Relaxed structures: amorphous Ge17As8Se75

A learned potential made each cell by melting and quenching, and DFT then relaxed it at 0 K.

A cell of the glass, with its volume free (8 As, 17 Ge and 75 Se atoms), relaxed in r2SCAN+rVV10:
100
Lattice="14.5039 0 0 0 14.5039 0 0 0 14.5039" pbc="T T T"
Se 9.205 11.039 0.022
Se 12.336 1.905 0.15
Se 2.643 4.39 0.1
Se 13.147 5.369 0.148
Se 4.969 1.522 0.161
Ge 8.918 5.204 0.159
As 3.603 14.008 0.233
Se 12.136 9.686 0.357
Se 6.588 4.708 0.659
Se 14.351 9.194 0.812
Se 8.315 1.837 1.273
Ge 14.158 6.938 1.616
Se 9.402 14.288 1.621
Se 6.124 12.53 2.005
Ge 11.565 0.715 2.074
Se 10.212 4.721 2.081
Se 7.563 8.326 2.262
As 8.733 10.486 2.321
Se 2.541 13.842 2.4
Se 1.828 6.608 2.53
Se 11.148 10.199 2.541
Se 13.35 13.684 2.467
Se 14.378 3.179 2.726
Se 10.609 7.006 2.744
Se 3.218 9.932 2.743
Se 6.704 4.52 2.999
Ge 4.044 12.15 3.115
Se 3.548 3.236 3.537
As 7.868 2.447 3.572
Se 12.805 6.872 3.564
Ge 1.559 4.54 3.704
Se 11.274 2.122 3.947
Se 5.902 1.127 4.148
Se 0.168 11.027 4.179
As 6.73 13.382 4.23
As 7.128 8.626 4.62
Se 13.939 14.356 4.64
As 13.539 2.231 4.742
Se 2.162 9.764 4.792
Se 5.112 7.244 4.863
Se 2.528 1.665 4.972
Se 4.779 12.392 5.341
Se 10.595 13.034 5.462
Se 8.628 7.013 5.602
Se 8.922 0.122 6.044
Se 1.314 5.148 5.99
Se 13.372 10.781 6.049
Se 9.431 11.098 6.056
Se 11.942 5.13 6.426
Ge 2.431 3.202 6.785
Se 10.186 1.909 6.886
Se 11.648 7.392 6.92
Se 4.777 3.506 7.205
Ge 5.403 7.255 7.221
Se 7.722 7.798 7.639
Se 13.863 7.817 7.67
Se 14.481 12.2 7.686
Se 4.174 9.178 7.919
Se 1.193 1.923 8.375
Se 9.415 11.114 8.381
Se 12.397 4.306 8.59
Se 4.952 5.339 8.613
Se 12.921 13.657 8.672
Se 11.423 10.056 9.028
Ge 9.417 1.949 9.134
Ge 13.907 6.04 9.241
Se 8.723 4.23 9.276
Se 1.736 5.569 9.356
Se 7.414 0.737 9.46
Se 2.194 12.803 9.863
Ge 1.613 3.361 10.232
Se 3.921 8.676 10.206
Ge 12.205 11.983 10.217
Se 11.255 1.345 10.546
Se 1.599 8.704 10.489
Se 5.56 11.914 10.461
Se 8.001 9.097 10.873
Se 3.755 2.739 11.088
Ge 1.369 10.995 11.145
Se 13.135 6.875 11.33
Ge 7.952 3.894 11.453
Se 10.237 12.373 11.486
Se 7.106 1.605 11.629
As 3.798 13.079 11.682
Se 14.36 3.182 11.829
Se 6.271 5.523 12.016
Se 13.662 11.268 11.962
Ge 6.547 10.533 12.081
As 10.349 0.08 12.412
Ge 7.359 7.572 12.595
Ge 14.447 5.45 12.674
Se 9.763 3.779 12.967
Se 2.233 6.049 13.01
Se 2.8 11.333 13.032
Ge 3.184 2.41 13.382
Se 5.507 8.854 13.436
Se 12.539 14.412 13.433
Se 7.477 12.215 13.484
Se 1.69 0.574 13.684
Se 9.323 7.411 13.883

A cell of the glass, with its volume free (8 As, 17 Ge and 75 Se atoms), relaxed in r2SCAN+rVV10:
100
Lattice="14.4896 0 0 0 14.4896 0 0 0 14.4896" pbc="T T T"
As 1.685 2.997 0.149
Se 5.706 13.5 0.247
Se 9.434 12.277 0.537
Ge 11.791 12.474 0.997
As 13.686 5.688 1.113
Se 4.676 0.865 1.157
Se 3.675 6.005 1.322
Se 7.351 6.38 1.29
Se 2.982 9.901 1.275
Se 5.301 9.7 1.413
Se 10.89 4.058 1.454
Se 0.305 7.715 1.721
Ge 5.46 7.389 2.126
Se 12.253 10.438 2.131
Se 12.026 14.433 2.322
Se 0.975 12.561 2.518
Se 12.009 5.567 2.844
Se 1.914 6.42 2.827
Se 8.334 9.106 2.906
Se 8.508 1.295 3.18
Se 0.807 2.38 3.207
Se 3.115 2.212 3.61
Ge 13.796 13.733 3.751
Se 5.987 12.072 3.962
Se 2.669 12.562 4.116
Ge 11.546 11.025 4.327
Se 10.098 2.416 4.413
Se 9.644 12.445 4.447
Se 6.545 1.472 4.474
Se 5.211 7.38 4.503
Ge 7.943 10.833 4.498
Se 3.662 4.283 4.572
Ge 7.52 7.825 4.761
Se 14.422 1.159 5.003
Se 8.892 5.914 5.101
Se 0.198 5.853 5.244
Se 11.372 8.882 5.351
Se 0.543 9.363 5.383
Ge 6.235 13.838 5.532
Se 13.111 12.326 5.553
Se 10.801 0.656 5.9
Ge 1.975 11.141 5.969
As 1.882 7.438 6.068
Se 7.646 9.487 6.459
Se 4.196 14.386 6.668
Se 3.531 4.04 6.925
Se 12.995 5.793 6.863
Se 3.829 10.241 7.196
Se 12.118 1.902 7.354
Ge 8.539 5.625 7.437
Se 7.539 13.213 7.437
Se 12.029 9.719 7.457
Se 1.43 3.259 7.57
Se 1.154 12.596 7.704
As 6.447 2.827 7.931
Se 8.846 3.335 7.911
Se 6.319 6.348 7.961
Ge 0.232 5.21 8.41
Se 1.586 7.163 8.446
Ge 5.56 13.964 8.561
Se 10.274 6.312 8.99
Ge 2.829 11.492 8.963
Ge 10.686 8.624 9.058
Se 5.804 4.6 9.443
Se 11.192 1.677 9.508
Se 8.638 9.909 9.594
Se 0.254 0.975 9.678
Se 6.185 1.39 9.839
Se 4.526 12.601 10.229
Se 12.714 0.061 10.398
Se 1.508 10.261 10.528
Se 13.814 4.83 10.572
Se 4.785 8.887 10.666
Se 12.271 9.198 10.765
Ge 0.507 2.84 11.147
Se 9.825 13.126 11.137
Se 2.824 3.295 11.155
Se 4.249 6.679 11.181
Ge 7.068 8.779 11.215
Ge 9.31 10.918 11.74
Se 7.845 6.668 11.854
Se 10.791 4.379 12.199
As 9.113 2.675 12.264
Se 10.883 9.392 12.637
As 2.017 11.195 12.703
Se 6.862 14.227 12.814
Se 7.278 10.49 12.859
Se 2.555 4.654 13.033
Se 5.748 4.07 13.298
As 5.87 6.521 13.28
Ge 9.166 13.901 13.329
Se 14.281 2.244 13.354
Se 13.059 12.654 13.483
Se 2.584 9.048 13.594
Se 14.347 10.639 13.635
Se 10.479 1.316 13.758
Se 12.355 6.854 13.958
Se 2.73 0.909 14.203
Se 7.808 3.385 14.172
As 10.261 5.658 14.178

A cell of the glass, with its volume free (8 As, 17 Ge and 75 Se atoms), relaxed in r2SCAN+rVV10:
100
Lattice="14.6092 0 0 0 14.6092 0 0 0 14.6092" pbc="T T T"
Se 8.376 3.113 0
Ge 9.087 12.165 0.216
Se 3.212 8.005 0.299
As 0.559 6.162 0.479
Ge 13.138 0.355 0.553
Se 13.348 4.579 0.677
Se 12.825 12.636 0.815
Se 1.091 10.73 0.991
Se 11.309 5.72 1.069
Se 8.259 14.174 1.13
As 6.854 9.566 1.18
Se 11.442 1.676 1.462
Ge 3.686 2.741 1.5
Se 5.445 4.335 1.633
Se 0.503 0.69 1.811
Se 4.457 0.503 1.901
Se 8.987 10.487 1.866
Se 7.293 7.451 2.297
As 2.128 8.928 2.266
Se 0.234 7.374 2.524
Se 5.378 10.275 2.965
Se 2.097 3.365 3.156
As 8.679 4.663 3.444
Se 9.03 2.307 3.758
Ge 5.012 4.965 3.897
Se 3.876 7.035 3.989
Se 13.8 4.679 4.178
As 6 8.25 4.178
Se 13.051 2.517 4.753
Se 3.658 3.295 4.902
Se 11.113 11.657 4.926
Se 11.198 13.993 4.872
Se 7.002 5.196 5.144
Se 10.341 5.32 5.095
Se 13.306 10.794 5.112
Se 3.058 14.569 5.188
Ge 10.755 3.007 5.256
Se 1.62 12.787 5.637
Se 2.782 10.777 5.669
Se 7.354 14.474 5.674
Se 13.827 6.019 6.083
Se 11.082 8.339 6.421
As 5.979 1.632 6.649
Se 1.32 5.704 7.137
As 13.225 9.346 7.072
Ge 11.147 0.028 7.204
Se 4.007 0.398 7.331
Se 10.323 2.246 7.462
Se 5.89 7.888 7.605
Se 13.46 14.311 7.587
Se 3.51 8.147 7.848
Se 6.5 11.887 7.864
Ge 7.717 13.924 7.937
Se 3.199 10.417 8.041
Se 9.553 8.737 8.116
Se 4.428 4.54 8.413
Se 12.462 11.128 8.492
Se 1.496 2.149 8.566
Se 11.47 5.411 8.742
Se 9.875 13.322 8.711
Se 6.823 1.324 8.89
Se 13.989 3.033 9.163
Se 8.037 5.032 9.192
Ge 0.283 5.223 9.239
Ge 5.968 6.181 9.235
Ge 9.66 6.727 9.528
Se 13.153 6.825 9.641
Se 7.39 10.614 9.619
Se 1.145 12.868 9.91
Se 13.793 14.064 9.962
As 0.556 10.47 10.3
Se 11.724 10.124 10.468
Se 2.651 1.871 10.61
Ge 3.461 4.102 10.561
Se 5.45 10.154 10.893
Se 1.73 5.66 11.057
Se 5.579 13.753 11.169
Se 9.885 2.554 11.271
Se 5.294 6.83 11.431
Se 9.739 7.678 11.743
Se 2.389 10.196 11.896
Se 13.483 10.834 11.95
Se 5.191 4.581 12.13
Se 11.501 3.944 12.246
Se 10.344 0.508 12.368
Ge 6.139 11.838 12.454
Se 8.426 11.341 12.693
Se 5.959 0.73 12.852
Se 13.854 1.11 13.016
Se 8.406 6.282 13.051
Se 2.387 13.816 13.27
Se 14.242 7.712 13.463
Ge 1.442 9.206 13.824
Se 11.208 12.364 13.762
Ge 10.027 4.735 13.916
Se 2.593 3.045 14.029
Ge 1.29 1.052 14.196
Ge 4.453 14.216 14.322
Ge 9.66 1.124 14.592
Se 5.115 11.921 14.583

A cell of the glass, with its volume free (8 As, 17 Ge and 75 Se atoms), relaxed in r2SCAN+rVV10:
100
Lattice="14.5675 0 0 0 14.5675 0 0 0 14.5675" pbc="T T T"
Se 5.575 9.248 0.184
Se 3.801 13.064 0.596
Se 9.429 1.548 0.651
Ge 10.625 5.49 0.686
Se 10.387 7.878 0.676
Se 8.934 11.023 0.814
Se 5.349 5.54 0.993
Se 12.289 13.7 0.965
Se 0.516 0.974 1.182
Ge 3.306 6.792 1.218
Ge 5.978 13.175 1.516
Se 12.659 4.713 1.658
Se 3.845 9.051 1.772
Ge 13.452 10.382 1.754
Se 0.751 11.849 1.764
Ge 7.079 9.969 1.873
Se 8.752 5.064 2.077
Se 2.527 1.567 2.21
Ge 10.828 0.497 2.264
Se 6.078 0.81 2.396
Se 14.115 8.216 2.47
As 14.127 13.813 2.568
Ge 9.326 7.279 2.718
Se 5.348 4.333 3.033
Se 2.175 5.996 3.116
Se 6.095 11.62 3.273
Se 11.78 10.831 3.391
Se 9.408 13.522 3.401
As 11.533 3.93 3.639
Se 7.524 8.473 3.632
Se 12.231 1.61 3.807
Ge 7.729 0.456 4.054
Se 1.969 2.801 4.14
As 4.393 6.184 4.243
Ge 12.54 8.711 4.19
Se 8.395 2.69 4.357
Se 2.533 13.655 4.448
Se 1.969 10.266 4.457
Se 10.798 7.151 4.59
Se 13.28 4.588 5.162
Ge 2.057 1.031 5.747
Se 6.584 14.104 5.915
As 5.124 2.94 6
Se 0.629 7.258 6.018
Se 2.579 8.616 6.018
As 2.099 12 6.161
Se 4.08 5.099 6.356
Se 13.447 8.722 6.426
Ge 8.744 2.675 6.681
Se 4.391 11.504 6.828
Se 0.005 0.636 6.933
Se 12.141 3.889 7.136
Se 9.922 4.682 7.116
Se 9.15 11.536 7.08
Se 10.125 0.825 7.338
Se 3.749 1.504 7.377
Ge 8.401 13.783 7.386
Se 6.327 8.589 7.531
Se 0.9 3.985 7.681
Se 6.719 3.085 7.847
Se 4.569 7.763 8.731
As 0.594 1.928 8.9
As 10.27 11.053 9.118
Ge 3.804 11.477 9.099
Se 9.178 8.889 9.281
Se 1.916 10.084 9.41
Se 2.131 4.9 9.482
Se 7.221 13.743 9.498
Se 13.591 13.249 9.591
Se 3.196 13.697 9.645
Se 11.579 6.051 9.728
Se 12.945 2.295 9.915
Se 0.908 6.787 10.052
Se 5.645 10.817 10.464
Ge 0.274 11.402 10.525
Se 8.799 12.549 10.722
Se 13.293 9.592 10.771
Se 10.319 7.632 10.971
As 4.742 8.638 10.995
Se 5.211 4.55 11.105
Ge 13.524 5.813 11.106
Se 10.437 14.403 11.316
Se 6.976 7.779 11.423
Se 6.024 2.408 11.521
Se 13.814 3.49 11.727
Se 12.418 13.394 11.725
Ge 2.81 13.478 11.968
Se 2.636 1.207 12.632
Se 6.249 5.982 12.711
Se 0.818 12.293 12.677
Ge 13.9 8.931 12.982
Se 4.535 12.246 13.008
Se 10.176 4.427 13.163
Se 13.103 6.715 13.277
Se 4.808 1.622 13.375
Se 1.681 9.076 13.448
Se 2.278 6.797 13.626
Se 11.099 2.366 13.704
Se 12.538 10.495 14.128
Se 7.545 12.607 14.339

A cell of the glass, with its volume free (8 As, 17 Ge and 75 Se atoms), relaxed in r2SCAN+rVV10:
100
Lattice="14.6271 0 0 0 14.6271 0 0 0 14.6271" pbc="T T T"
Se 1.556 8.145 0.04
Se 8.504 2.849 0.21
Ge 2.658 6.04 0.233
Se 7.819 8.034 0.181
Se 11.555 8.121 0.334
Se 10.413 13.123 0.489
Se 6.829 10.092 0.557
As 6.69 0.011 1.112
Se 2.162 12.468 1.055
Se 13.234 6.653 1.239
Se 0.961 1.195 1.345
Ge 3.46 8.789 1.348
Se 1.196 4.527 1.364
Se 12.395 14.073 1.486
Se 4.429 6.63 1.701
Se 13.967 10.326 1.847
Se 11.746 3.091 2.203
Se 5.756 12.716 2.239
Se 9.707 6.593 2.348
Se 5.956 1.801 2.565
As 8.156 2.754 2.628
Ge 11.759 5.449 2.642
Se 1.55 13.285 3.139
Se 9.39 0.647 3.183
Se 9.236 10.9 3.152
Se 2.903 9.846 3.373
As 0.584 9.016 3.479
Ge 14.185 11.97 3.514
Se 12.29 13.403 3.733
Ge 7.421 12.297 3.872
Se 6.823 7.554 4.04
Se 8.549 6.031 4.386
Ge 12.237 3.048 4.54
Se 3.593 5.871 4.707
Se 3.13 2.173 4.846
Se 12.441 5.383 4.933
Se 1.219 5.621 4.908
Se 8.12 14.329 4.925
Se 14.197 1.8 4.982
Se 9.745 9.969 5.243
Se 14.603 10.475 5.318
Se 6.092 11.087 5.416
Ge 7.532 9.203 5.629
Ge 1.227 3.356 5.693
Se 10.458 2.111 5.824
Se 3.69 0.992 6.791
Se 4.531 5.206 6.753
Se 7.845 4.524 7.177
Se 1.757 7.887 7.419
Se 1.735 14.483 7.382
Se 3.83 9.001 7.737
Se 7.417 8.292 7.802
Se 11.404 2.857 7.851
Ge 5.29 7.164 7.889
Se 1.271 3.688 8.05
Se 10.826 6.804 8.124
Se 9.157 12.975 8.103
Se 12.491 11.748 8.334
Se 7.491 1.317 8.448
Ge 9.89 4.616 8.376
Se 13.067 6.251 8.388
Se 12.891 9.39 8.483
Se 1.571 11.426 8.542
Se 5.126 12.888 8.63
Ge 0.954 1.505 8.925
Ge 0.615 9.308 8.979
Ge 7.248 13.768 9.286
Se 5.668 2.472 9.432
Ge 6.956 4.455 9.403
Se 13.399 0.891 9.718
Ge 10.551 11.91 9.715
Se 5.555 6.233 10.083
Se 9.872 9.727 10.255
Se 9.005 4.324 10.591
Se 13.12 5.315 10.667
As 1.245 12.498 10.663
Se 6.006 9.836 10.948
Ge 5.232 12.07 10.852
Se 2.088 1.522 11.033
Se 1.137 8.801 11.218
Se 7.061 13.435 11.63
Se 10.875 13.358 11.597
Se 11.423 6.452 11.719
Ge 14.468 1.169 11.809
Se 0.045 10.772 11.895
As 8.181 10.18 11.957
Se 3.193 12.001 12.056
Se 8.283 7.825 12.465
Se 12.372 8.35 12.82
Se 5.379 1.769 12.918
Se 3.688 5.082 12.954
Se 13.781 3.03 13.132
Se 14.148 13.837 13.137
Se 11.084 11.746 13.373
As 1.672 14.357 14.237
As 1.323 2.88 14.276
Se 4.653 9.935 14.289
Se 4.775 14.581 14.278
As 4.781 3.48 14.485
Se 6.999 4.605 14.598

A cell of the glass, with its volume free (8 As, 17 Ge and 75 Se atoms), relaxed in r2SCAN+rVV10:
100
Lattice="14.6092 0 0 0 14.6092 0 0 0 14.6092" pbc="T T T"
Ge 0.538 3.125 0.043
Se 12.464 10.394 0.01
Se 7.305 14.496 0.065
Se 12.713 2.969 0.264
Se 7.335 9.85 0.526
Se 5.612 11.507 0.71
As 14.25 9.178 1.141
Se 3.465 14.215 1.054
Se 9.137 13.565 1.227
Se 6.558 4.547 1.371
Se 9.537 6.919 1.389
Se 1.203 11.044 1.48
Se 13.427 13.933 1.591
Se 8.881 4.688 1.672
Se 3.489 1.756 1.953
Se 1.259 2.441 2.238
Se 12.92 5.706 2.172
Se 1.939 6.733 2.259
Se 5.311 7.456 2.913
Ge 0.059 12.462 2.961
Se 12.349 0.601 3.259
Ge 8.682 14.482 3.363
Se 9.805 7.853 3.537
Ge 0.127 6.177 3.656
Se 6.334 0.064 3.751
Se 6.966 10.805 3.826
Se 9.685 2.006 3.869
As 3.522 6.257 3.996
Ge 11.8 6.626 4.058
Se 1.969 13.262 4.15
Ge 5.212 9.295 4.384
Se 13.092 11.5 4.474
Se 2.919 9.897 4.675
Ge 11.846 13.486 4.848
Se 7.8 3.062 4.942
Se 9.549 12.877 4.891
Se 13.658 7.853 4.967
Se 0.793 4.328 5.085
Se 0.964 0.436 5.245
Se 11.401 4.728 5.437
Se 2.713 7.831 5.722
Se 6.758 1.153 5.791
Ge 7.467 10.375 6.11
Se 9.685 9.581 6.409
Se 5.966 8.6 6.533
Se 12.214 14.357 7.027
Se 8.635 6.394 7.113
Se 3.147 2.545 7.212
Se 0.289 5.191 7.24
Ge 14.573 14.08 7.193
Se 10.942 6.049 7.341
Se 6.814 12.335 7.324
Se 0.499 11.812 7.713
Se 3.661 13.941 7.831
As 5.547 3.747 7.912
Se 4.314 5.835 7.979
Ge 2.308 4.536 8.296
Se 8.868 2.799 8.434
Se 7.824 4.932 8.836
Ge 9.476 9.766 8.804
Se 3.744 10.218 8.94
Se 10.42 11.889 8.867
Ge 2.487 12.215 8.948
Se 0.306 0.959 8.999
As 2.719 1.108 9.175
Ge 5.89 11.21 9.192
Se 7.274 9.338 9.673
Se 10.317 7.818 9.827
Se 5.495 2.902 10.158
Se 9.831 2.24 10.485
Se 1.823 4.242 10.604
Se 13.69 6.51 10.603
Se 13.327 10.288 10.825
Se 5.984 12.884 10.895
Se 12.968 3.182 10.999
As 9.491 12.749 10.961
Se 5.118 6.676 11.101
Ge 12.23 8.243 11.229
Se 1.933 12.853 11.18
Ge 4.1 4.502 11.281
Se 11.762 13.438 11.268
Se 8.151 0.997 11.58
Ge 4.056 12.667 12.284
Se 10.468 5.691 12.446
As 12.894 5.12 12.487
Se 9.863 10.974 12.578
Ge 13.134 1.754 12.887
Se 7.885 9.69 12.905
As 14.26 10.736 12.984
Se 11.492 0.116 13.226
Se 0.808 1.191 13.203
Se 4.291 0.134 13.439
Se 5.591 7.036 13.385
Se 11.356 7.7 13.395
Se 4.419 3.678 13.461
As 6.557 4.802 13.581
Se 0.62 8.594 13.619
Se 1.102 5.109 13.714
Se 7.998 1.941 13.766
Se 3.962 10.819 13.802
